Relaxed structures from a DFT study of these cases:
- the reaction C5H9O2* + H2 → tBuCOOH + H* at a full inhibitor layer of pivalic acid (bound by tBuCOOH + OH* → C5H9O2* + H2O; 2.8 per nm²) on amorphous SiO2 with 4.1 OH per nm²
- H2 adsorbed on a full inhibitor layer of pivalic acid (bound by tBuCOOH + OH* → C5H9O2* + H2O; 2.8 per nm²) on amorphous SiO2 with 4.1 OH per nm²

They can include metastable forms and reference structures, such as a clean host or a free molecule. Learned potentials proposed many of the starting structures, and made any amorphous part.

A slab (C20H44O64Si29), relaxed in r2SCAN+rVV10 with the first 34 atoms held:
157
Lattice="12.0481 0 0 -0.1842 12.0409 0 0 0 30" pbc="T T F"
H 6.495 8.504 6
H 1.397 2.37 6.221
H 5.891 4.253 6.189
H 11.44 11.547 6.235
O 0.269 11.591 6.618
O 0.771 2.226 6.933
O 8.161 3.645 7.092
H 10.633 4.226 7.212
Si 6.606 3.958 7.436
Si 6.571 8.685 7.449
Si 0.771 0.764 7.654
O 7.192 10.182 7.744
H 2.94 4.14 7.884
Si 9.444 3.98 8.027
O 5.941 2.668 8.148
O 7.549 7.546 8.092
O 5.076 8.57 8.086
O 2.237 0.405 8.21
O 6.488 5.182 8.481
O 9.145 0.083 8.704
O 11.695 0.874 8.784
O 9.067 5.368 8.81
O 3.884 10.753 8.875
O 9.703 2.679 8.951
Si 7.654 6.183 8.968
Si 7.948 10.878 9.001
Si 3.326 0.06 9.346
Si 10.2 1.178 9.301
Si 4.285 9.267 9.312
O 8.806 9.659 9.647
O 2.968 8.441 9.835
O 6.863 11.426 10.101
O 5.329 9.28 10.562
O 2.308 11.819 10.685
Si 3.003 4.296 9.33
O 2.993 5.89 9.473
O 4.473 1.163 9.659
Si 5.355 2.52 9.66
O 4.377 3.75 9.987
O 1.796 3.572 10.136
O 7.317 6.458 10.519
Si 2.837 7.024 10.585
O 6.543 2.634 10.772
O 10.336 1.106 10.908
Si 9.189 9.486 11.219
O 1.403 6.782 11.308
O 10.665 10.032 11.492
O 11.742 3.272 11.571
O 4.133 7.033 11.579
Si 1.315 3.308 11.666
O 9.008 7.979 11.745
Si 7.088 11.506 11.7
O 9.045 3.176 11.8
Si 10.463 2.366 11.934
Si 4.978 8.391 11.919
Si 7.597 2.459 11.986
Si 7.678 7.071 11.96
Si 2.011 0.291 12.139
O 7.933 0.879 12.067
O 8.152 10.365 12.108
O 1.98 1.922 12.215
O 0.313 11.835 12.325
O 6.417 7.945 12.52
O 1.738 4.57 12.614
O 5.828 11.335 12.697
Si 1.206 6.101 12.786
Si 11.423 10.629 12.789
O 4.018 9.251 12.886
O 8.037 5.919 13.02
O 2.768 11.602 13.236
O 0.247 9.383 13.328
O 10.748 1.823 13.428
O 11.739 6.088 13.406
O 7.027 2.824 13.466
O 1.956 7.225 13.703
O 10.327 11.25 13.847
Si 3.377 10.286 13.961
H 7.851 10.213 14.172
Si 1.164 8.503 14.332
Si 5.93 11.331 14.346
Si 10.237 0.702 14.457
Si 8.519 5.783 14.553
O 8.71 1.081 14.801
Si 7.325 1.917 14.784
O 9.088 4.299 14.761
O 7.189 10.442 14.835
O 6.164 0.806 14.884
Si 11.282 6.552 14.907
O 9.701 6.859 14.899
O 2.302 9.494 14.886
O 4.566 10.731 14.949
H 5.249 7.826 15.26
O 7.19 6.261 15.412
O 0.096 7.858 15.382
O 0.757 11.975 15.435
O 1.611 5.021 15.504
H 9.304 3.963 15.661
O 10.96 0.734 15.936
H 4.348 6.434 15.878
O 11.541 5.43 16.097
C 0.049 0.054 16.235
O 7.166 2.776 16.172
C 4.832 7.373 16.159
C 0.763 5.031 16.363
H 4.067 8.048 16.551
H 7.121 8.89 16.63
C 7.013 6.232 16.749
H 11.007 9.633 16.812
O 9.192 3.005 17.092
C 8.016 2.754 17.225
C 5.909 7.164 17.223
H 1.454 10.095 17.215
H 3.066 4.122 17.408
H 9.803 10.812 17.364
H 1.927 2.78 17.456
O 7.719 5.571 17.474
C 6.624 8.499 17.517
H 6.862 0.374 17.638
C 10.785 10.384 17.573
C -0.176 11.475 17.621
H 5.322 2.378 17.813
C 1.019 4.72 17.823
H 5.879 9.234 17.832
C 2.184 3.736 17.919
H 2.3 6.486 17.944
C 1.18 10.855 17.945
H 1.967 11.612 17.947
H 11.451 3.28 18.031
H 4.717 5.718 18.326
H 7.356 8.377 18.318
H 8.459 0.408 18.412
H 10.76 1.004 18.399
C 1.418 6.077 18.439
H 0.603 6.799 18.357
C 7.431 0.768 18.483
C 7.381 2.31 18.524
C 11.822 4.179 18.52
H 11.011 4.906 18.517
C 5.296 6.624 18.513
H 10.743 9.882 18.542
C 5.927 2.77 18.63
H 5.869 3.858 18.619
C 11.681 0.487 18.668
H 0.424 1.232 18.778
H 4.62 7.372 18.932
H 1.14 10.393 18.934
H 2.432 3.558 18.968
H 6.067 6.397 19.251
H 6.99 0.376 19.402
H 1.648 5.935 19.498
H 11.539 -0.001 19.635
H 5.508 2.412 19.573
H 9.24 2.499 19.636
H 0.02 3.935 19.557
C 8.206 2.839 19.695
H 8.207 3.93 19.696
H 7.775 2.485 20.633

A slab (C20H46O64Si29), relaxed in r2SCAN+rVV10 with the first 34 atoms held:
159
Lattice="12.0481 0 0 -0.1842 12.0409 0 0 0 30" pbc="T T F"
H 6.495 8.504 6
H 1.397 2.37 6.221
H 5.891 4.253 6.189
H 11.44 11.547 6.235
O 0.269 11.591 6.618
O 0.771 2.226 6.933
O 8.161 3.645 7.092
H 10.633 4.226 7.212
Si 6.606 3.958 7.436
Si 6.571 8.685 7.449
Si 0.771 0.764 7.654
O 7.192 10.182 7.744
H 2.94 4.14 7.884
Si 9.444 3.98 8.027
O 5.941 2.668 8.148
O 7.549 7.546 8.092
O 5.076 8.57 8.086
O 2.237 0.405 8.21
O 6.488 5.182 8.481
O 9.145 0.083 8.704
O 11.695 0.874 8.784
O 9.067 5.368 8.81
O 3.884 10.753 8.875
O 9.703 2.679 8.951
Si 7.654 6.183 8.968
Si 7.948 10.878 9.001
Si 3.326 0.06 9.346
Si 10.2 1.178 9.301
Si 4.285 9.267 9.312
O 8.806 9.659 9.647
O 2.968 8.441 9.835
O 6.863 11.426 10.101
O 5.329 9.28 10.562
O 2.308 11.819 10.685
Si 3.003 4.297 9.33
O 2.995 5.892 9.472
O 4.474 1.163 9.659
Si 5.355 2.519 9.659
O 4.376 3.749 9.987
O 1.795 3.576 10.136
O 7.318 6.457 10.52
Si 2.838 7.023 10.585
O 6.544 2.634 10.77
O 10.335 1.106 10.908
Si 9.189 9.487 11.219
O 1.403 6.78 11.305
O 10.664 10.034 11.495
O 11.741 3.273 11.57
O 4.133 7.033 11.58
Si 1.314 3.309 11.665
O 9.009 7.979 11.744
Si 7.087 11.506 11.7
O 9.045 3.177 11.799
Si 10.462 2.366 11.934
Si 4.978 8.391 11.919
Si 7.596 2.459 11.985
Si 7.679 7.071 11.961
Si 2.012 0.292 12.139
O 7.931 0.879 12.069
O 8.151 10.365 12.108
O 1.978 1.923 12.211
O 0.315 11.834 12.327
O 6.417 7.946 12.52
O 1.736 4.57 12.616
O 5.826 11.332 12.694
Si 1.205 6.102 12.784
Si 11.42 10.632 12.793
O 4.016 9.25 12.886
O 8.038 5.922 13.023
O 2.771 11.604 13.236
O 0.24 9.385 13.336
O 10.747 1.826 13.429
O 11.738 6.09 13.404
O 7.025 2.827 13.463
O 1.955 7.228 13.699
O 10.327 11.256 13.851
Si 3.377 10.287 13.961
H 7.849 10.208 14.16
Si 1.162 8.503 14.334
Si 5.931 11.33 14.343
Si 10.235 0.709 14.462
Si 8.512 5.787 14.559
O 8.708 1.09 14.805
Si 7.321 1.921 14.782
H 3.524 3.157 14.826
O 9.074 4.301 14.775
O 7.197 10.45 14.829
O 6.162 0.806 14.877
H 3.977 2.567 14.861
Si 11.282 6.549 14.907
O 9.702 6.857 14.903
O 2.299 9.498 14.885
O 4.568 10.728 14.948
H 5.177 7.752 15.243
O 7.182 6.276 15.411
O 0.1 7.852 15.385
O 0.773 12.032 15.424
O 1.611 5.017 15.496
H 9.284 3.967 15.676
O 10.959 0.74 15.94
H 4.309 6.359 15.905
O 11.541 5.421 16.091
C 0.066 0.086 16.23
O 7.147 2.78 16.167
C 4.779 7.313 16.157
C 0.762 5.016 16.354
H 4.007 7.983 16.543
H 7.039 8.886 16.575
C 6.988 6.228 16.746
H 11.075 9.648 16.799
O 9.163 3.003 17.108
C 7.986 2.753 17.229
C 5.872 7.147 17.215
H 1.511 10.141 17.199
H 1.914 2.744 17.397
H 3.062 4.077 17.403
H 9.855 10.797 17.378
O 7.691 5.563 17.47
C 6.562 8.501 17.476
H 6.848 0.361 17.633
C 10.848 10.388 17.569
C -0.135 11.5 17.613
H 5.286 2.338 17.782
C 1.014 4.681 17.809
H 5.807 9.226 17.79
C 2.17 3.685 17.891
C 1.237 10.909 17.922
H 2.011 11.679 17.894
H 11.432 3.255 17.996
H 2.309 6.435 17.954
H 7.308 8.407 18.267
H 8.44 0.418 18.416
H 10.776 0.995 18.418
H 4.717 5.701 18.357
C 1.427 6.024 18.446
H 0.617 6.753 18.382
C 7.407 0.764 18.481
C 7.336 2.305 18.52
C 11.811 4.143 18.497
H 11.007 4.878 18.501
C 5.281 6.621 18.521
H 10.831 9.876 18.534
C 5.876 2.748 18.601
H 5.804 3.835 18.574
C 11.711 0.496 18.672
H 0.439 1.255 18.78
H 2.403 3.477 18.938
H 4.595 7.365 18.931
H 1.224 10.465 18.919
H 6.062 6.422 19.255
H 6.966 0.367 19.398
H 5.45 2.399 19.544
H 0.004 3.884 19.531
H 1.661 5.86 19.501
H 11.408 12.036 19.635
H 9.176 2.517 19.657
C 8.138 2.847 19.7
H 8.128 3.938 19.697
H 7.698 2.492 20.634

A slab (C20H46O64Si29), relaxed in r2SCAN+rVV10 with the first 34 atoms held:
159
Lattice="12.0481 0 0 -0.1842 12.0409 0 0 0 30" pbc="T T F"
H 6.495 8.504 6
H 1.397 2.37 6.221
H 5.891 4.253 6.189
H 11.44 11.547 6.235
O 0.269 11.591 6.618
O 0.771 2.226 6.933
O 8.161 3.645 7.092
H 10.633 4.226 7.212
Si 6.606 3.958 7.436
Si 6.571 8.685 7.449
Si 0.771 0.764 7.654
O 7.192 10.182 7.744
H 2.94 4.14 7.884
Si 9.444 3.98 8.027
O 5.941 2.668 8.148
O 7.549 7.546 8.092
O 5.076 8.57 8.086
O 2.237 0.405 8.21
O 6.488 5.182 8.481
O 9.145 0.083 8.704
O 11.695 0.874 8.784
O 9.067 5.368 8.81
O 3.884 10.753 8.875
O 9.703 2.679 8.951
Si 7.654 6.183 8.968
Si 7.948 10.878 9.001
Si 3.326 0.06 9.346
Si 10.2 1.178 9.301
Si 4.285 9.267 9.312
O 8.806 9.659 9.647
O 2.968 8.441 9.835
O 6.863 11.426 10.101
O 5.329 9.28 10.562
O 2.308 11.819 10.685
Si 3.003 4.295 9.33
O 2.993 5.89 9.473
O 4.474 1.163 9.659
Si 5.356 2.519 9.66
O 4.376 3.749 9.987
O 1.795 3.573 10.136
O 7.315 6.459 10.519
Si 2.837 7.023 10.585
O 6.543 2.633 10.774
O 10.335 1.105 10.909
Si 9.188 9.485 11.219
O 1.403 6.783 11.307
O 10.662 10.033 11.494
O 11.742 3.27 11.572
O 4.133 7.032 11.579
Si 1.315 3.309 11.666
O 9.007 7.978 11.744
Si 7.086 11.505 11.7
O 9.045 3.174 11.801
Si 10.463 2.364 11.936
Si 4.977 8.391 11.919
Si 7.597 2.457 11.988
Si 7.676 7.071 11.96
Si 2.011 0.292 12.139
O 7.932 0.876 12.071
O 8.149 10.363 12.108
O 1.981 1.923 12.214
O 0.313 11.835 12.321
O 6.416 7.947 12.52
O 1.736 4.572 12.614
O 5.824 11.334 12.694
Si 1.205 6.102 12.785
Si 11.422 10.632 12.789
O 4.014 9.248 12.887
O 8.032 5.918 13.019
O 2.771 11.602 13.233
O 0.246 9.385 13.328
O 10.748 1.822 13.431
O 11.737 6.093 13.402
O 7.029 2.821 13.47
O 1.955 7.228 13.701
O 10.334 11.251 13.854
Si 3.376 10.287 13.96
H 7.844 10.203 14.154
Si 1.161 8.503 14.332
Si 5.93 11.329 14.343
Si 10.241 0.703 14.465
Si 8.511 5.785 14.553
O 8.714 1.082 14.811
Si 7.327 1.914 14.787
O 9.077 4.301 14.768
O 7.195 10.446 14.825
O 6.165 0.803 14.882
Si 11.277 6.553 14.903
O 9.696 6.859 14.892
O 2.294 9.502 14.887
O 4.567 10.727 14.948
H 5.155 7.7 15.211
O 0.976 0.07 15.373
O 7.18 6.268 15.408
O 0.093 7.857 15.381
O 1.61 5.025 15.494
H 9.293 3.966 15.667
O 10.965 0.735 15.946
H 4.286 6.319 15.897
O 11.538 5.426 16.088
C 4.755 7.278 16.133
C 0.112 0.147 16.21
O 7.162 2.772 16.175
C 0.763 5.034 16.354
H 3.982 7.954 16.504
H 7.007 8.872 16.542
C 6.971 6.22 16.738
H 11.312 9.673 16.865
O 9.186 3.017 17.096
C 8.012 2.756 17.229
C 5.846 7.134 17.196
H 1.721 10.349 17.166
H 1.932 2.789 17.433
H 3.07 4.13 17.404
C 6.522 8.497 17.442
O 7.668 5.557 17.472
H 10.035 10.749 17.459
H 6.851 0.373 17.638
C 11.061 10.415 17.624
C -0.002 11.599 17.608
H 5.756 9.22 17.734
H 5.32 2.37 17.822
C 1.023 4.728 17.813
H 2.133 11.93 17.821
C 2.185 3.74 17.907
H 2.311 6.489 17.925
C 1.416 11.109 17.884
H 11.434 3.311 18.026
H 9.679 7.061 18.025
H 10.106 7.67 18.04
H 7.26 8.425 18.244
H 0.616 6.807 18.345
H 8.463 0.407 18.38
H 10.834 1.021 18.423
H 4.706 5.69 18.357
C 1.43 6.084 18.425
C 7.435 0.763 18.475
C 7.381 2.304 18.527
C 11.824 4.199 18.517
H 11.026 4.94 18.525
C 5.258 6.619 18.507
C 5.927 2.762 18.638
H 5.867 3.849 18.63
H 11.112 9.931 18.602
C 11.804 0.585 18.66
H 0.485 1.392 18.74
H 4.563 7.361 18.905
H 1.463 10.685 18.889
H 2.428 3.553 18.955
H 6.04 6.441 19.246
H 7.015 0.363 19.4
H 1.664 5.942 19.482
H 11.739 0.093 19.633
H 5.512 2.401 19.582
H 9.24 2.486 19.638
H 0.026 3.945 19.551
C 8.208 2.83 19.697
H 8.213 3.921 19.699
H 7.775 2.477 20.636

A slab (C20H44O64Si29), relaxed in r2SCAN+rVV10 with the first 34 atoms held:
157
Lattice="12.0481 0 0 -0.1842 12.0409 0 0 0 30" pbc="T T F"
H 6.495 8.504 6
H 1.397 2.37 6.221
H 5.891 4.253 6.189
H 11.44 11.547 6.235
O 0.269 11.591 6.618
O 0.771 2.226 6.933
O 8.161 3.645 7.092
H 10.633 4.226 7.212
Si 6.606 3.958 7.436
Si 6.571 8.685 7.449
Si 0.771 0.764 7.654
O 7.192 10.182 7.744
H 2.94 4.14 7.884
Si 9.444 3.98 8.027
O 5.941 2.668 8.148
O 7.549 7.546 8.092
O 5.076 8.57 8.086
O 2.237 0.405 8.21
O 6.488 5.182 8.481
O 9.145 0.083 8.704
O 11.695 0.874 8.784
O 9.067 5.368 8.81
O 3.884 10.753 8.875
O 9.703 2.679 8.951
Si 7.654 6.183 8.968
Si 7.948 10.878 9.001
Si 3.326 0.06 9.346
Si 10.2 1.178 9.301
Si 4.285 9.267 9.312
O 8.806 9.659 9.647
O 2.968 8.441 9.835
O 6.863 11.426 10.101
O 5.329 9.28 10.562
O 2.308 11.819 10.685
Si 3.014 4.298 9.333
O 3.002 5.893 9.472
O 4.472 1.164 9.658
Si 5.361 2.515 9.66
O 4.387 3.75 9.988
O 1.81 3.589 10.156
O 7.312 6.447 10.524
Si 2.841 7.024 10.584
O 6.557 2.62 10.763
O 10.34 1.107 10.907
Si 9.184 9.476 11.222
O 1.406 6.777 11.309
O 10.655 10.017 11.521
O 11.75 3.28 11.565
O 4.13 7.036 11.584
Si 1.322 3.311 11.68
O 8.993 7.965 11.747
Si 7.086 11.504 11.698
O 9.055 3.179 11.79
Si 10.472 2.369 11.929
Si 4.965 8.402 11.921
Si 7.607 2.455 11.982
Si 7.652 7.074 11.964
Si 2 0.287 12.138
O 7.937 0.872 12.08
O 8.145 10.356 12.104
O 1.978 1.921 12.222
O 0.3 11.833 12.308
O 6.405 7.966 12.52
O 1.741 4.568 12.649
O 5.813 11.316 12.668
Si 1.206 6.104 12.785
Si 11.407 10.644 12.812
O 3.995 9.253 12.882
O 7.946 5.936 13.067
O 2.754 11.601 13.237
O 10.757 1.843 13.426
O 7.044 2.85 13.448
O 11.756 6.054 13.438
O 0.241 9.403 13.36
O 1.942 7.214 13.725
O 10.306 11.287 13.854
Si 3.37 10.291 13.964
H 7.824 10.168 14.094
Si 5.939 11.319 14.318
Si 1.16 8.509 14.352
Si 10.228 0.744 14.474
Si 8.452 5.89 14.594
O 6.193 0.795 14.818
Si 7.302 1.961 14.792
O 9.701 6.916 14.803
O 7.201 10.428 14.783
O 8.729 1.194 14.852
O 8.913 4.38 14.948
Si 11.268 6.566 14.914
O 2.31 9.489 14.899
O 4.568 10.745 14.935
O 0.748 12.011 15.311
H 4.301 2.828 15.408
O 0.088 7.864 15.395
O 7.246 6.506 15.55
H 5.672 8.422 15.819
O 10.99 0.781 15.937
H 9.025 4.265 15.902
O 6.918 2.87 16.094
O 11.419 5.469 16.124
C 0.117 0.148 16.183
H 3.908 1.328 16.26
C 3.986 2.411 16.365
O 1.585 5.255 16.418
H 8.086 9.063 16.547
H 2.998 2.819 16.594
H 5.325 4.763 16.63
H 4.73 7.28 16.79
C 5.447 8.103 16.834
C 0.493 5.373 16.906
C 7.442 6.556 16.893
H 11.139 9.811 17.093
C 6.329 2.258 17.188
H 1.629 10.27 17.173
O 8.221 5.802 17.436
H 4.976 8.94 17.353
C 4.95 2.807 17.498
C 5.022 4.333 17.586
C 6.716 7.694 17.581
C 7.751 8.842 17.559
C 0.054 11.705 17.614
H 10.018 11.05 17.693
H 2.218 11.858 17.653
O 6.896 1.387 17.784
H 4.035 4.727 17.835
C 11.017 10.628 17.808
C 1.442 11.113 17.837
H 7.286 9.747 17.957
H 10.824 7.126 18.097
H 8.612 8.587 18.179
H 10.173 4.746 18.255
H 11.043 1.243 18.448
H 0.732 1.615 18.437
H 5.735 4.641 18.352
C 0.174 5.474 18.385
H 0.453 7.646 18.36
H 11.381 3.47 18.494
C -0.009 0.825 18.581
C 11.742 6.914 18.645
H 4.449 1.122 18.771
C 4.474 2.211 18.82
C 11.106 4.492 18.753
H 11.104 10.212 18.814
H 2.233 5.89 18.939
H 1.528 10.774 18.871
H 3.47 2.574 19.043
H 1.803 4.179 18.996
C 6.405 7.345 19.036
H 5.588 6.627 19.109
C 1.436 5.189 19.191
H 7.28 6.929 19.536
H 0.081 0.464 19.608
H 5.135 2.493 19.641
H 6.103 8.253 19.56
H 11.536 7.028 19.712
H 10.937 4.532 19.832
H 1.219 5.276 20.257

A slab (C15H36O62Si29), relaxed in r2SCAN+rVV10 with the first 34 atoms held:
142
Lattice="12.0481 0 0 -0.1842 12.0409 0 0 0 30" pbc="T T F"
H 6.495 8.504 6
H 1.397 2.37 6.221
H 5.891 4.253 6.189
H 11.44 11.547 6.235
O 0.269 11.591 6.618
O 0.771 2.226 6.933
O 8.161 3.645 7.092
H 10.633 4.226 7.212
Si 6.606 3.958 7.436
Si 6.571 8.685 7.449
Si 0.771 0.764 7.654
O 7.192 10.182 7.744
H 2.94 4.14 7.884
Si 9.444 3.98 8.027
O 5.941 2.668 8.148
O 7.549 7.546 8.092
O 5.076 8.57 8.086
O 2.237 0.405 8.21
O 6.488 5.182 8.481
O 9.145 0.083 8.704
O 11.695 0.874 8.784
O 9.067 5.368 8.81
O 3.884 10.753 8.875
O 9.703 2.679 8.951
Si 7.654 6.183 8.968
Si 7.948 10.878 9.001
Si 3.326 0.06 9.346
Si 10.2 1.178 9.301
Si 4.285 9.267 9.312
O 8.806 9.659 9.647
O 2.968 8.441 9.835
O 6.863 11.426 10.101
O 5.329 9.28 10.562
O 2.308 11.819 10.685
Si 3.014 4.295 9.331
O 3.015 5.89 9.47
O 4.473 1.161 9.658
Si 5.361 2.514 9.658
O 4.383 3.744 9.991
O 1.804 3.579 10.14
O 7.306 6.458 10.515
Si 2.844 7.022 10.58
O 6.562 2.62 10.75
O 10.347 1.109 10.908
Si 9.183 9.486 11.221
O 1.404 6.773 11.287
O 10.656 10.031 11.512
O 11.747 3.278 11.569
O 4.13 7.038 11.586
Si 1.319 3.309 11.667
O 9.006 7.973 11.738
Si 7.088 11.513 11.704
O 9.052 3.181 11.801
Si 10.468 2.369 11.932
Si 7.672 7.072 11.95
Si 4.979 8.396 11.922
Si 7.604 2.454 11.976
Si 2.007 0.286 12.141
O 7.96 0.877 12.055
O 8.134 10.352 12.108
O 1.977 1.919 12.215
O 0.309 11.833 12.34
O 6.417 7.944 12.521
O 1.737 4.572 12.62
O 5.835 11.373 12.715
Si 1.203 6.105 12.767
Si 11.401 10.642 12.811
O 4.029 9.261 12.891
O 8.029 5.91 13.004
O 2.755 11.598 13.246
O 10.753 1.839 13.432
O 7.002 2.836 13.428
O 11.73 6.09 13.378
O 0.213 9.398 13.38
O 1.943 7.232 13.684
O 10.288 11.28 13.841
Si 3.385 10.289 13.971
H 7.825 10.212 14.188
Si 1.162 8.504 14.344
Si 5.933 11.379 14.37
Si 10.194 0.733 14.457
Si 8.477 5.842 14.545
O 8.691 1.171 14.809
Si 7.286 2.003 14.815
O 6.153 0.849 14.92
O 8.973 4.335 14.878
Si 11.272 6.552 14.876
O 9.694 6.883 14.856
O 2.317 9.478 14.89
O 7.197 10.496 14.862
O 4.568 10.752 14.953
H 4.778 7.115 15.332
O 7.146 6.344 15.383
O 0.108 7.821 15.392
O 1.537 4.986 15.533
O 0.654 11.796 15.545
H 9.28 4.247 15.79
O 10.917 0.742 15.939
H 7.151 2.865 15.985
O 11.439 5.367 16.025
H 4.332 5.59 16.107
C 0.612 4.841 16.294
C 4.572 6.64 16.29
C 11.758 11.948 16.275
H 6.36 8.745 16.473
H 10.631 9.531 16.508
C 7.006 6.157 16.715
H 3.687 7.116 16.719
H 1.323 2.224 16.859
H 9.449 10.735 17.058
H 2.652 3.338 17.17
H 1.039 9.752 17.229
C 5.746 6.799 17.263
C 10.377 10.22 17.315
O 7.846 5.572 17.36
C 6.079 8.295 17.425
H 10.948 2.949 17.454
C 1.687 2.995 17.541
C 0.698 4.157 17.642
C 11.521 11.218 17.584
H 5.195 8.815 17.798
C 0.744 10.477 17.986
C 11.378 3.688 18.134
H 6.894 8.44 18.137
H 1.576 11.17 18.122
H 10.68 4.519 18.236
H 10.204 9.632 18.219
H 2.239 5.57 18.261
H 10.378 0.693 18.419
H 1.831 2.549 18.528
H 5.17 5.122 18.519
C 1.255 5.234 18.594
C 5.413 6.182 18.618
C 11.282 0.147 18.689
H 0.588 6.097 18.65
H 0.024 0.867 18.905
H 0.574 9.949 18.926
H 4.55 6.695 19.047
H 11.488 3.214 19.111
H 6.251 6.272 19.309
H 1.354 4.81 19.596
H 10.899 11.62 19.6
